Relaxed structures from a DFT study of interstitial O in a stack of amorphous Al2O3 between TaN(001) electrodes

They can include metastable forms and reference structures, such as a clean host or a free molecule. Learned potentials proposed many of the starting structures, and made any amorphous part.

A periodic cell (Al74N65O112Ta65), relaxed in r2SCAN:
316
Lattice="11.2093 0 0 0 11.2093 0 0.1236 -0.2526 26.5632" pbc="T T T"
N 6.232 4.534 0.033
N 9.612 9.675 0.045
N 7.107 0.22 0.116
Ta 1.96 1.457 0.137
Ta 6.527 2.291 0.055
Ta 10.86 3.055 0.078
N 1.839 3.641 0.07
Ta 4.105 4.052 0.115
Ta 8.338 5.069 0.054
Ta 5.804 6.712 0.103
Ta 4.98 11.049 0.112
Ta 9.282 0.634 0.174
Ta 1.426 5.794 0.161
Ta 10.024 7.48 0.159
Ta 3.22 8.224 0.17
Ta 0.511 10.254 0.191
Ta 8.763 2.941 1.976
Ta 10.373 5.468 1.999
N 7.598 9.292 1.973
Ta 4.586 2.047 2.067
Ta 7.791 7.116 2.11
N 2.587 1.521 2.161
Ta 1.692 3.45 2.235
Ta 6.004 4.411 2.228
Ta 3.392 6.296 2.159
Ta 1.037 7.745 2.238
Ta 5.407 8.82 2.171
N 0.563 9.726 2.224
Ta 9.666 9.913 2.188
Ta 2.437 10.662 2.214
N 4.723 10.968 2.169
Ta 6.941 0.167 2.348
N 9.035 0.822 2.34
Ta 11.173 1.175 2.347
N 6.754 2.363 2.291
N 10.808 3.328 2.337
N 1.339 5.536 2.332
N 5.606 6.598 2.27
N 9.971 7.635 2.33
N 3.171 8.559 2.254
N 3.805 4.127 2.371
N 8.196 4.999 2.351
N 10.502 5.448 4.243
Ta 7.303 9.361 4.159
Ta 2.045 1.458 4.272
N 4.302 1.852 4.339
N 8.655 2.776 4.343
Ta 0.401 10.32 4.295
N 6.167 4.694 4.39
N 3.612 6.197 4.375
Ta 5.675 6.861 4.397
N 7.8 7.153 4.431
N 0.789 8.117 4.445
Ta 2.944 8.351 4.353
N 2.639 10.552 4.435
Ta 4.924 11.038 4.351
Ta 9.153 0.585 4.509
Ta 6.482 2.467 4.489
N 1.768 3.662 4.515
Ta 4.065 3.975 4.508
Ta 1.439 5.941 4.459
Ta 9.95 7.465 4.531
N 5.134 8.925 4.452
N 9.498 9.623 4.458
N 7.008 0.307 4.621
Ta 10.717 3.385 4.581
Ta 8.356 4.988 4.574
N 11.163 1.232 4.674
N 7.379 9.295 6.208
N 2.309 1.461 6.503
Ta 10.258 5.391 6.513
N 5.591 6.66 6.54
N 3.264 8.527 6.453
N 0.374 10.075 6.534
Ta 4.376 2.078 6.63
N 6.549 2.164 6.61
Ta 8.546 2.961 6.603
N 3.847 4.271 6.607
Ta 6.056 4.413 6.594
N 1.2 5.694 6.568
Ta 3.293 6.388 6.561
Ta 1.024 7.958 6.63
N 4.773 11.053 6.617
N 9.139 0.749 6.739
N 10.765 3.19 6.661
Ta 7.778 7.257 6.734
N 10.03 7.59 6.724
Ta 1.765 3.576 6.798
N 8.094 5.09 6.767
Ta 5.393 8.891 6.775
Ta 9.386 9.718 6.776
Ta 2.547 10.525 6.808
Ta 6.992 0.078 6.907
Ta 0.189 1.039 6.903
Ta 3.043 8.505 8.647
Ta 6.436 2.433 8.749
Ta 10.918 3.332 8.739
Ta 1.393 5.82 8.657
N 3.48 6.333 8.704
N 8.602 2.973 8.823
Ta 3.864 4.136 8.752
N 6.016 4.63 8.765
Ta 8.047 5.331 8.844
Ta 5.653 6.872 8.763
Ta 0.512 10.272 8.772
Ta 8.959 0.621 8.902
Ta 2.095 1.704 8.877
N 4.294 1.998 8.883
N 10.339 5.46 8.861
Ta 9.675 7.676 8.856
N 0.88 8.006 8.919
Ta 4.921 11.06 8.863
N 5.136 8.964 8.979
Ta 7.365 9.364 9.047
N 9.592 9.803 9.05
N 11.131 1.182 9.141
N 1.767 3.788 9.051
N 2.653 10.711 9.092
N 6.919 0.329 9.163
N 7.663 7.243 9.703
O 6.595 2.743 10.8
O 10.62 3.452 10.836
O 1.181 5.876 10.841
O 5.276 6.823 10.805
O 9.175 1.284 10.87
Al 8.499 3.008 10.868
O 3.882 4.292 10.876
O 8.482 4.897 10.881
O 10.302 7.365 10.866
Al 0.931 7.919 10.891
O 2.893 8.493 10.856
O 4.577 10.918 10.934
O 1.689 1.719 10.99
Al 10.454 5.387 10.952
O 0.835 9.886 11.025
Al 2.755 10.385 11.009
Al 11.024 1.625 11.088
O 7.502 9.342 11.087
Al 6.822 7.634 11.313
Al 5.253 3.503 11.714
Al 2.516 5.02 11.772
Al 4.135 7.721 11.983
Al 5.307 0.48 12.335
O 4.393 2.069 12.414
O 5.635 8.525 12.469
O 2.656 -0.009 12.609
O 7.128 0.335 12.634
Al 2.528 1.878 12.576
Al 8.05 9.977 12.625
O 11.044 0.707 12.653
O 8.511 3.157 12.676
O 10.075 5.701 12.701
O 3.07 6.413 12.706
O 0.699 7.904 12.735
O 9.72 9.37 12.676
Al 0.144 10.099 12.714
Al 8.353 5.118 12.772
O 7.664 6.906 12.768
Al 10.081 7.526 12.837
O 2.007 3.756 12.895
O 6.001 4.484 12.937
Al 8.042 1.663 13.411
O 3.257 8.777 13.519
Al 2.111 7.516 13.763
Al 6.454 7.864 13.835
O 4.903 -0.027 14.037
Al 3.265 10.411 14.075
O 7.625 9.142 14.249
O 1.737 1.719 14.283
Al 11.062 1.165 14.383
O 0.727 10.024 14.382
O 9.126 0.746 14.491
O 6.712 2.226 14.486
Al 6.603 3.987 14.458
O 8.116 4.902 14.544
Al 1.273 3.704 14.56
O 9.973 7.559 14.743
O 10.816 2.91 14.77
O 5.234 7.34 14.83
Al 5.649 1.034 15.234
O 1.622 7.123 15.416
Al 8.571 8.312 15.527
Al 11.104 6.503 15.695
O 2.782 10.957 15.703
Al 2.654 1.603 15.917
O 2.469 3.45 15.864
O 4.445 2.03 16.031
Al 10.196 3.972 16.033
Al 1.136 10.362 16.05
Al 8.614 0.157 16.063
O 11.229 0.534 16.077
O 6.099 4.658 16.06
O 3.858 5.551 16.15
Al 5.418 6.398 16.198
O 7.512 7.029 16.245
O 6.802 0.207 16.314
Al 7.935 5.251 16.312
Al 4.107 3.829 16.514
O 8.488 3.53 16.62
O 9.702 5.64 16.645
O 8.89 9.703 16.634
Al 2.511 6.344 16.799
O 9.242 1.107 17.433
O 1.83 1.475 17.528
Al 11.161 1.552 17.53
O 10.976 3.33 17.548
O 11.224 7.248 17.452
O 0.978 9.75 17.745
O 5.475 6.983 17.848
Al 8.195 2.422 17.91
O 2.944 7.675 17.89
Al 6.184 0.211 18.022
O 6.504 2.005 18.193
O 1.949 5.316 18.158
O 4.233 3.818 18.26
Al 9.745 6.511 18.277
Al 1.293 8.081 18.344
O 4.888 10.357 18.336
Al 8.732 9.667 18.431
O 8.05 5.589 18.561
Al 7.039 7.124 18.612
O 8.623 7.924 18.562
Al 0.566 4.402 18.685
O 7.477 10.783 19.089
Al 2.4 1.578 19.198
Al 4.372 7.534 19.219
O 11.189 1.085 19.294
Al 5.4 2.901 19.318
Al 0.534 10.547 19.339
O 4.161 1.531 19.447
O 10.119 9.829 19.41
O 8.806 2.919 19.516
O 1.721 3.268 19.54
Al 3.127 4.634 19.467
O 10.659 5.552 19.527
O 2.265 -0.18 19.679
Al 3.96 10.416 19.774
O 6.279 4.33 19.986
Al 7.994 4.474 19.964
O 1.127 7.745 20.046
O 6.219 7.89 19.974
O 4.071 6.003 20.072
O 3.528 8.755 20.31
Al 9.933 1.798 20.421
Al 7.389 0.125 20.897
O 6.363 1.804 20.924
O 4.075 3.595 20.878
O 9.171 0.405 21.135
O 1.639 5.152 21.122
Al 0.2 6.479 21.072
O 0.573 10.067 21.148
Al 5.137 5.047 21.238
Al 9.872 9.658 21.196
O 4.661 -0.143 21.276
O 2.358 1.653 21.34
Al 4.306 1.714 21.282
O 10.837 3.011 21.329
Al 1.44 3.308 21.364
Al 2.021 8.652 21.374
O 10.195 7.815 21.475
O 7.907 9.53 21.477
O 8.418 4.978 21.555
Al 6.771 8.051 21.693
Al 1.646 0.111 21.878
O 5.934 6.426 22.045
Al 9.653 3.977 22.372
O 10.804 5.362 22.626
O 1.51 7.374 22.581
O 2.631 10.042 22.622
O 6.848 0.166 22.736
O 8.511 2.622 22.721
Al 6.632 2.309 22.766
O 5.416 8.748 22.761
Al 5.231 10.507 22.849
O 6.125 4.143 22.874
Al 1.988 5.402 22.926
O 7.972 7.29 22.901
O 0.451 0.809 22.979
O 4.796 1.887 22.973
Al 7.376 5.6 23.049
O 1.76 3.56 23.096
O 3.767 5.648 23.087
Al 9.572 7.864 23.122
O 9.856 9.71 23.122
Al 4.716 7.227 23.466
Al 8.209 10.482 23.453
Al 1.005 2.214 23.988
Al 10.875 10.926 24.145
Al 4.88 4.589 24.163
O 8.721 4.922 24.257
O 9.174 0.477 24.444
O 10.649 3.062 24.386
Al 10.608 5.347 24.434
Al 1.225 7.689 24.445
O 4.509 10.887 24.442
Al 8.786 2.295 24.462
O 10.506 7.264 24.495
O 3.229 8.136 24.51
Al 2.839 9.997 24.471
O 2.449 1.314 24.582
Al 4.182 1.695 24.58
O 6.919 2.119 24.583
O 1.333 5.797 24.572
O 5.785 6.214 24.553
O 7.579 9.342 24.569
O 0.953 9.614 24.568
N 0.15 0.71 25.756
N 10.643 5.037 26.309
N 8.803 2.572 26.351
N 8.038 6.958 26.433
Ta 7.482 9.015 26.427
N 4.41 1.62 26.453
N 3.729 5.89 26.547
N 1.159 7.753 26.488
N 5.392 8.617 26.483
N 2.843 10.267 26.47

A periodic cell (Al74N65O112Ta65), relaxed in r2SCAN:
316
Lattice="11.2093 0 0 0 11.2093 0 0.1236 -0.2526 26.5632" pbc="T T T"
N 6.226 4.54 0.041
Ta 1.962 1.452 0.138
Ta 6.509 2.295 0.056
Ta 10.862 3.067 0.097
N 1.841 3.64 0.053
Ta 4.102 4.032 0.094
Ta 8.338 5.067 0.083
Ta 5.784 6.724 0.111
N 9.595 9.684 0.101
Ta 4.988 11.062 0.124
N 7.105 0.213 0.176
Ta 9.299 0.644 0.207
Ta 1.448 5.804 0.158
Ta 10.038 7.475 0.187
Ta 3.191 8.212 0.159
Ta 0.498 10.261 0.203
Ta 8.762 2.97 2.004
Ta 10.355 5.471 2.01
Ta 4.588 2.038 2.06
Ta 3.396 6.277 2.148
N 7.604 9.287 2.079
N 2.59 1.515 2.158
Ta 1.692 3.448 2.222
Ta 6.014 4.392 2.242
N 5.607 6.594 2.233
Ta 7.809 7.12 2.17
N 3.192 8.557 2.213
Ta 5.423 8.821 2.229
N 0.562 9.728 2.231
Ta 2.444 10.655 2.21
N 4.735 10.962 2.172
N 9.037 0.835 2.349
N 6.76 2.342 2.28
N 1.328 5.536 2.324
Ta 1.053 7.753 2.26
Ta 9.659 9.904 2.256
Ta 6.954 0.156 2.407
Ta 11.18 1.172 2.354
N 10.809 3.327 2.352
N 3.809 4.115 2.352
N 8.196 5.008 2.401
N 9.985 7.635 2.369
Ta 2.049 1.446 4.262
N 6.182 4.72 4.341
N 10.488 5.432 4.274
Ta 5.69 6.855 4.33
Ta 2.974 8.316 4.297
Ta 7.301 9.376 4.267
Ta 0.434 10.304 4.31
Ta 4.933 11.05 4.346
N 4.293 1.855 4.35
N 8.665 2.787 4.388
Ta 1.431 5.927 4.446
N 3.605 6.169 4.388
N 2.659 10.535 4.428
Ta 9.168 0.569 4.477
Ta 6.471 2.466 4.477
N 1.784 3.643 4.514
Ta 4.096 3.978 4.497
N 7.781 7.187 4.498
N 0.801 8.09 4.466
N 5.139 8.935 4.505
N 9.508 9.606 4.521
Ta 10.738 3.373 4.596
Ta 8.323 5.016 4.623
Ta 9.921 7.444 4.576
N 7.023 0.32 4.688
N 11.17 1.214 4.68
N 3.208 8.506 6.436
N 2.303 1.431 6.48
Ta 6.108 4.4 6.492
Ta 10.275 5.319 6.534
N 1.23 5.646 6.543
N 5.607 6.643 6.52
N 7.353 9.33 6.461
N 0.464 10.042 6.527
N 6.522 2.24 6.636
N 3.888 4.201 6.619
Ta 3.347 6.346 6.569
Ta 1.084 7.9 6.628
N 4.807 11.026 6.626
Ta 4.361 2.019 6.657
Ta 8.555 2.973 6.658
N 10.78 3.145 6.68
N 10.074 7.515 6.705
N 9.159 0.736 6.754
Ta 1.773 3.534 6.793
Ta 7.849 7.245 6.848
Ta 5.316 8.847 6.781
Ta 9.47 9.68 6.769
Ta 2.609 10.528 6.831
Ta 7.007 0.185 6.939
Ta 0.203 1.005 6.908
N 8.144 5.107 6.951
N 5.942 4.406 8.606
Ta 1.446 5.788 8.641
Ta 5.484 6.765 8.635
Ta 10.954 3.336 8.749
Ta 3.133 8.526 8.687
Ta 6.448 2.288 8.78
Ta 3.813 4.061 8.754
N 3.495 6.282 8.781
Ta 10.014 7.785 8.773
Ta 0.543 10.259 8.769
Ta 9.004 0.6 8.936
Ta 2.135 1.665 8.874
N 4.323 1.927 8.916
N 8.593 2.947 8.881
N 10.435 5.455 8.864
Ta 7.435 9.441 8.904
Ta 4.919 10.954 8.893
Ta 7.782 5.232 9.013
N 1.024 7.996 8.951
N 1.756 3.751 9.064
N 5.309 8.845 9.057
N 9.641 9.835 9.081
N 2.701 10.696 9.125
N 11.157 1.179 9.15
N 8.051 7.332 9.174
N 6.934 0.267 9.254
O 6.306 6.073 10.359
O 6.639 2.767 10.837
O 1.244 5.895 10.837
O 9.223 1.244 10.935
Al 8.589 2.985 10.866
O 10.666 3.402 10.851
O 3.88 4.376 10.894
O 8.624 4.892 10.9
Al 10.551 5.391 10.9
O 10.369 7.378 10.855
Al 1.006 7.902 10.912
O 1.722 1.688 11.001
Al 7.147 7.479 10.998
O 2.955 8.489 10.955
O 7.599 9.217 11.013
O 0.884 9.89 11.035
Al 2.766 10.408 11.028
O 4.603 10.845 10.991
Al 11.076 1.569 11.098
Al 5.257 3.552 11.685
Al 2.532 5.09 11.847
O 5.678 7.922 12.058
Al 5.32 0.529 12.314
Al 3.988 7.824 12.307
O 4.391 2.092 12.363
Al 8.083 9.95 12.531
O 2.66 -0.003 12.637
O 7.142 0.299 12.583
Al 2.54 1.911 12.584
O 8.007 6.909 12.565
O 11.119 0.642 12.714
O 8.575 3.16 12.684
O 10.266 5.662 12.692
O 0.671 7.98 12.722
O 9.755 9.403 12.718
Al 8.59 5.046 12.78
O 2.932 6.505 12.847
Al 10.03 7.508 12.785
Al 0.222 10.024 12.755
O 2.02 3.781 12.91
O 5.877 4.533 12.958
Al 8.039 1.649 13.353
Al 6.587 7.615 13.527
O 3.385 8.816 13.665
Al 1.961 7.782 13.914
O 4.92 0.02 14.017
O 7.544 9.027 14.077
Al 3.269 10.495 14.121
O 1.748 1.758 14.298
Al 11.034 1.265 14.371
O 6.713 2.253 14.405
Al 6.584 4.024 14.406
O 1.039 9.742 14.416
O 9.121 0.789 14.471
O 8.088 4.969 14.496
Al 1.288 3.778 14.573
O 5.371 7.177 14.574
O 9.924 7.555 14.728
O 10.822 2.972 14.773
Al 5.655 1.094 15.208
O 1.572 7.151 15.494
Al 8.479 8.31 15.457
Al 11.056 6.539 15.734
O 2.841 11.043 15.747
Al 2.677 1.686 15.919
O 2.499 3.526 15.86
Al 8.596 0.175 16.03
O 11.243 0.479 15.989
O 4.467 2.103 15.998
O 6.085 4.659 16.033
Al 10.217 4.016 16.059
O 3.879 5.638 16.116
Al 5.457 6.47 16.103
Al 1.223 10.37 16.073
O 7.455 7.022 16.228
O 6.793 0.253 16.283
Al 7.91 5.247 16.305
Al 4.165 3.912 16.481
O 8.488 3.537 16.577
O 8.813 9.701 16.568
O 9.658 5.663 16.655
Al 2.509 6.343 16.814
O 9.261 1.125 17.375
O 1.807 1.505 17.495
Al 11.152 1.536 17.479
O 11.16 7.279 17.481
O 10.966 3.327 17.552
O 0.986 9.758 17.738
O 5.439 7.056 17.769
Al 8.198 2.433 17.881
O 2.913 7.685 17.898
Al 6.174 0.238 18.001
O 6.501 2.033 18.169
O 4.229 3.853 18.234
O 1.924 5.322 18.159
Al 9.704 6.524 18.296
Al 1.259 8.082 18.349
O 4.884 10.378 18.319
Al 8.713 9.666 18.397
O 8.006 5.59 18.546
O 8.573 7.931 18.536
Al 6.992 7.132 18.569
Al 0.545 4.405 18.702
O 7.486 10.818 19.031
Al 2.384 1.582 19.179
Al 4.352 7.54 19.2
O 11.178 1.086 19.252
Al 5.382 2.92 19.289
Al 0.523 10.553 19.335
O 4.152 1.552 19.424
O 10.114 9.815 19.369
O 8.801 2.927 19.488
O 1.716 3.269 19.533
Al 3.112 4.636 19.46
O 10.628 5.557 19.533
O 2.259 -0.172 19.638
Al 3.946 10.416 19.755
O 6.162 7.862 19.94
O 6.266 4.323 19.988
Al 7.978 4.476 19.957
O 4.062 6.004 20.05
O 1.107 7.751 20.052
O 3.508 8.762 20.298
Al 9.928 1.798 20.39
Al 7.4 0.089 20.882
O 6.375 1.781 20.928
O 4.062 3.596 20.867
O 9.173 0.399 21.093
O 1.628 5.15 21.118
Al 0.185 6.494 21.092
O 0.552 10.093 21.138
Al 5.121 5.05 21.233
Al 9.818 9.67 21.169
O 4.649 -0.144 21.257
O 2.35 1.647 21.331
Al 4.309 1.71 21.267
O 10.83 3.01 21.303
O 7.892 9.485 21.317
Al 1.437 3.303 21.363
Al 2.007 8.661 21.371
O 8.409 4.975 21.548
O 10.188 7.837 21.493
Al 6.76 8.048 21.647
Al 1.623 0.121 21.896
O 5.931 6.423 22.031
Al 9.652 3.976 22.356
O 10.795 5.359 22.627
O 1.496 7.376 22.575
O 2.613 10.046 22.619
O 6.866 0.097 22.727
O 8.518 2.621 22.725
O 5.412 8.744 22.733
Al 6.638 2.32 22.756
Al 5.22 10.498 22.83
O 6.121 4.143 22.872
Al 1.981 5.401 22.926
O 7.953 7.305 22.887
O 0.428 0.828 22.985
O 4.806 1.87 22.961
O 1.749 3.558 23.096
O 3.764 5.649 23.073
Al 7.367 5.61 23.051
Al 9.543 7.895 23.133
O 9.784 9.746 23.124
Al 4.718 7.23 23.454
Al 8.18 10.52 23.604
Al 0.998 2.221 24.01
Al 4.876 4.592 24.161
Al 10.865 10.941 24.152
O 8.706 4.922 24.264
O 10.639 3.077 24.396
Al 10.591 5.35 24.441
Al 1.2 7.694 24.441
O 4.509 10.879 24.431
O 9.173 0.504 24.501
Al 8.787 2.336 24.483
O 5.786 6.22 24.547
O 10.484 7.273 24.495
O 3.227 8.142 24.502
Al 2.83 10.003 24.474
O 2.446 1.297 24.567
Al 4.18 1.675 24.567
O 6.927 2.103 24.575
O 1.324 5.805 24.568
O 7.563 9.316 24.639
O 0.928 9.621 24.561
N 0.152 0.727 25.762
N 10.646 5.047 26.32
N 4.397 1.61 26.441
N 8.796 2.57 26.38
N 3.742 5.879 26.529
N 8.031 6.946 26.489
N 1.143 7.761 26.482
N 5.386 8.619 26.545
Ta 7.499 8.996 26.511
N 2.836 10.263 26.466

A periodic cell (Al74N65O112Ta65), relaxed in r2SCAN:
316
Lattice="11.2093 0 0 0 11.2093 0 0.1236 -0.2526 26.5632" pbc="T T T"
N 6.223 4.542 0.042
Ta 1.959 1.454 0.138
Ta 6.507 2.298 0.056
Ta 10.859 3.069 0.097
N 1.839 3.642 0.053
Ta 4.099 4.034 0.094
Ta 8.336 5.069 0.082
Ta 5.777 6.726 0.111
N 9.592 9.686 0.1
Ta 4.984 11.063 0.123
N 7.101 0.215 0.175
Ta 9.296 0.646 0.207
Ta 1.443 5.806 0.158
Ta 10.034 7.476 0.187
Ta 3.19 8.215 0.159
Ta 0.495 10.262 0.202
Ta 8.758 2.973 2.004
Ta 10.351 5.473 2.01
Ta 4.584 2.04 2.059
Ta 3.393 6.28 2.149
N 7.602 9.289 2.078
N 2.587 1.518 2.157
Ta 1.688 3.45 2.222
Ta 6.01 4.394 2.242
N 5.604 6.597 2.234
Ta 7.805 7.123 2.172
N 3.189 8.559 2.215
Ta 5.419 8.824 2.225
N 0.559 9.729 2.229
Ta 2.441 10.657 2.211
N 4.731 10.965 2.171
N 9.033 0.837 2.348
N 6.756 2.344 2.28
N 1.324 5.537 2.324
Ta 1.05 7.754 2.258
Ta 9.657 9.907 2.254
Ta 6.95 0.158 2.406
Ta 11.177 1.174 2.353
N 10.805 3.329 2.352
N 3.806 4.117 2.352
N 8.192 5.011 2.4
N 9.982 7.638 2.367
Ta 2.046 1.449 4.261
N 4.29 1.857 4.349
N 6.18 4.722 4.341
N 10.486 5.433 4.272
Ta 5.689 6.857 4.33
Ta 2.971 8.318 4.299
Ta 7.3 9.378 4.266
Ta 0.43 10.306 4.309
Ta 4.93 11.051 4.347
N 8.662 2.789 4.388
Ta 1.429 5.929 4.446
N 3.603 6.172 4.388
N 2.656 10.537 4.428
Ta 9.164 0.572 4.478
Ta 6.468 2.469 4.477
N 1.781 3.646 4.513
Ta 4.092 3.98 4.497
N 7.78 7.189 4.502
N 0.799 8.093 4.465
N 5.138 8.936 4.502
N 9.506 9.608 4.52
Ta 10.735 3.374 4.596
Ta 8.321 5.018 4.622
Ta 9.92 7.445 4.572
N 7.02 0.322 4.686
N 11.166 1.216 4.68
N 3.205 8.508 6.437
N 2.3 1.433 6.48
Ta 6.103 4.402 6.491
Ta 10.271 5.322 6.533
N 1.226 5.648 6.543
N 5.601 6.645 6.52
N 7.353 9.333 6.454
N 0.461 10.045 6.527
N 6.519 2.241 6.634
N 3.884 4.203 6.62
Ta 3.341 6.348 6.567
Ta 1.077 7.902 6.629
N 4.803 11.029 6.627
Ta 4.358 2.022 6.656
Ta 8.551 2.974 6.658
N 10.777 3.148 6.68
N 10.063 7.518 6.703
N 9.156 0.739 6.755
Ta 1.769 3.536 6.792
Ta 5.317 8.851 6.781
Ta 9.466 9.685 6.771
Ta 2.606 10.53 6.831
Ta 7.003 0.186 6.939
Ta 0.2 1.007 6.908
N 8.139 5.109 6.947
Ta 7.839 7.247 6.86
N 5.94 4.41 8.605
Ta 1.442 5.793 8.64
Ta 5.479 6.769 8.636
Ta 10.951 3.338 8.749
Ta 3.128 8.528 8.688
Ta 6.446 2.293 8.78
Ta 3.811 4.062 8.754
N 3.491 6.284 8.78
Ta 10.013 7.789 8.774
Ta 0.54 10.262 8.77
Ta 9 0.603 8.937
Ta 2.132 1.669 8.875
N 4.32 1.929 8.915
N 8.59 2.951 8.881
N 10.431 5.458 8.864
Ta 7.433 9.442 8.908
Ta 4.917 10.955 8.893
Ta 7.782 5.239 9.012
N 1.02 8 8.953
N 1.753 3.756 9.063
N 5.303 8.848 9.059
N 9.638 9.837 9.082
N 2.697 10.699 9.125
N 11.153 1.182 9.15
N 8.053 7.336 9.183
N 6.93 0.27 9.255
O 6.303 6.078 10.357
O 6.635 2.772 10.836
O 1.242 5.898 10.837
O 9.219 1.248 10.935
Al 8.586 2.989 10.866
O 10.663 3.406 10.85
O 3.877 4.377 10.893
O 8.622 4.896 10.9
Al 10.548 5.394 10.9
O 10.368 7.382 10.856
Al 1.003 7.904 10.913
O 1.719 1.692 11.001
Al 7.146 7.482 10.999
O 2.952 8.491 10.954
O 7.596 9.221 11.016
O 0.882 9.893 11.036
Al 2.763 10.41 11.028
O 4.599 10.847 10.991
Al 11.072 1.573 11.098
Al 5.253 3.553 11.687
Al 2.53 5.091 11.846
O 5.676 7.923 12.058
Al 5.316 0.529 12.315
Al 3.986 7.827 12.306
O 4.388 2.093 12.362
Al 8.081 9.953 12.534
O 2.656 -0.001 12.636
O 7.139 0.302 12.584
Al 2.537 1.912 12.584
O 8.004 6.911 12.567
O 11.116 0.646 12.714
O 8.571 3.163 12.684
O 10.265 5.665 12.693
O 0.671 7.982 12.724
O 9.754 9.406 12.718
Al 8.589 5.05 12.781
O 2.932 6.506 12.846
Al 10.029 7.511 12.787
Al 0.22 10.028 12.756
O 2.016 3.783 12.909
O 5.869 4.535 12.96
Al 8.036 1.652 13.352
Al 6.584 7.617 13.528
O 3.381 8.816 13.664
Al 1.963 7.774 13.912
O 4.915 0.021 14.018
O 7.542 9.03 14.078
Al 3.262 10.496 14.122
O 1.745 1.76 14.298
Al 11.031 1.267 14.371
O 6.71 2.255 14.405
Al 6.581 4.026 14.406
O 1.036 9.751 14.416
O 9.119 0.791 14.471
O 8.086 4.971 14.496
Al 1.286 3.778 14.573
O 5.369 7.181 14.576
O 9.922 7.558 14.728
O 10.819 2.975 14.773
Al 5.652 1.095 15.207
O 1.57 7.151 15.494
Al 8.477 8.312 15.458
Al 11.053 6.542 15.735
O 2.838 11.046 15.749
Al 2.675 1.688 15.92
O 2.496 3.528 15.861
Al 8.593 0.177 16.03
O 11.24 0.483 15.991
O 4.465 2.105 15.998
O 6.084 4.663 16.034
Al 10.215 4.019 16.059
O 3.876 5.639 16.116
Al 5.454 6.471 16.104
Al 1.219 10.373 16.073
O 7.453 7.024 16.228
O 6.791 0.254 16.282
Al 7.907 5.249 16.304
Al 4.162 3.914 16.48
O 8.486 3.539 16.576
O 8.811 9.703 16.568
O 9.655 5.666 16.656
Al 2.507 6.346 16.814
O 9.258 1.127 17.376
O 1.804 1.507 17.496
Al 11.149 1.54 17.48
O 11.158 7.281 17.482
O 10.963 3.33 17.552
O 0.983 9.76 17.738
O 5.436 7.056 17.77
Al 8.195 2.436 17.88
O 2.911 7.687 17.898
Al 6.172 0.238 17.999
O 6.499 2.034 18.168
O 4.228 3.854 18.233
O 1.922 5.324 18.158
Al 9.701 6.526 18.296
Al 1.257 8.085 18.349
O 4.881 10.381 18.319
Al 8.711 9.668 18.396
O 8.004 5.593 18.549
O 8.571 7.934 18.535
Al 6.99 7.134 18.57
Al 0.542 4.408 18.702
O 7.484 10.819 19.031
Al 2.381 1.584 19.18
Al 4.35 7.542 19.2
O 11.175 1.088 19.252
Al 5.381 2.92 19.288
Al 0.52 10.555 19.335
O 4.148 1.555 19.424
O 10.112 9.817 19.369
O 8.798 2.929 19.488
O 1.714 3.272 19.533
Al 3.111 4.637 19.458
O 10.626 5.559 19.533
O 2.256 -0.17 19.637
Al 3.943 10.418 19.755
O 6.159 7.864 19.94
O 6.262 4.324 19.988
Al 7.975 4.478 19.957
O 4.059 6.005 20.049
O 1.104 7.754 20.051
O 3.506 8.764 20.299
Al 9.925 1.8 20.389
Al 7.397 0.091 20.881
O 6.372 1.783 20.927
O 4.057 3.599 20.868
O 9.17 0.401 21.093
O 1.622 5.153 21.12
Al 0.183 6.496 21.092
O 0.549 10.095 21.137
Al 5.118 5.052 21.232
Al 9.815 9.672 21.169
O 4.646 -0.141 21.258
O 2.346 1.649 21.33
Al 4.305 1.713 21.267
O 10.828 3.012 21.302
O 7.889 9.487 21.318
Al 1.435 3.306 21.363
Al 2.004 8.664 21.371
O 8.405 4.977 21.549
O 10.185 7.839 21.493
Al 6.757 8.05 21.648
Al 1.619 0.124 21.896
O 5.926 6.425 22.031
Al 9.65 3.978 22.352
O 10.789 5.361 22.627
O 1.492 7.38 22.575
O 2.609 10.048 22.619
O 6.863 0.1 22.726
O 8.515 2.624 22.725
O 5.409 8.746 22.734
Al 6.635 2.322 22.756
Al 5.218 10.501 22.83
O 6.117 4.145 22.872
Al 1.977 5.403 22.927
O 7.95 7.306 22.887
O 0.425 0.83 22.985
O 4.804 1.873 22.96
O 1.746 3.559 23.096
Al 7.364 5.612 23.052
O 3.76 5.651 23.075
Al 9.54 7.897 23.132
O 9.781 9.749 23.123
Al 4.714 7.232 23.454
Al 8.178 10.522 23.602
Al 0.994 2.223 24.01
Al 4.872 4.594 24.161
Al 10.861 10.943 24.152
O 8.7 4.926 24.268
O 10.635 3.079 24.396
Al 10.586 5.352 24.441
Al 1.197 7.696 24.441
O 4.507 10.88 24.431
O 9.17 0.507 24.5
Al 8.784 2.338 24.482
O 5.782 6.222 24.548
O 10.48 7.275 24.496
O 3.224 8.144 24.502
Al 2.827 10.005 24.473
O 2.442 1.299 24.567
Al 4.177 1.678 24.567
O 6.924 2.106 24.575
O 1.32 5.807 24.568
O 7.56 9.319 24.638
O 0.925 9.623 24.561
N 0.149 0.728 25.763
N 10.643 5.049 26.32
N 4.394 1.612 26.441
N 8.793 2.572 26.38
N 3.737 5.881 26.53
N 8.026 6.948 26.493
N 1.14 7.763 26.482
N 5.383 8.622 26.541
Ta 7.494 9 26.511
N 2.833 10.265 26.466
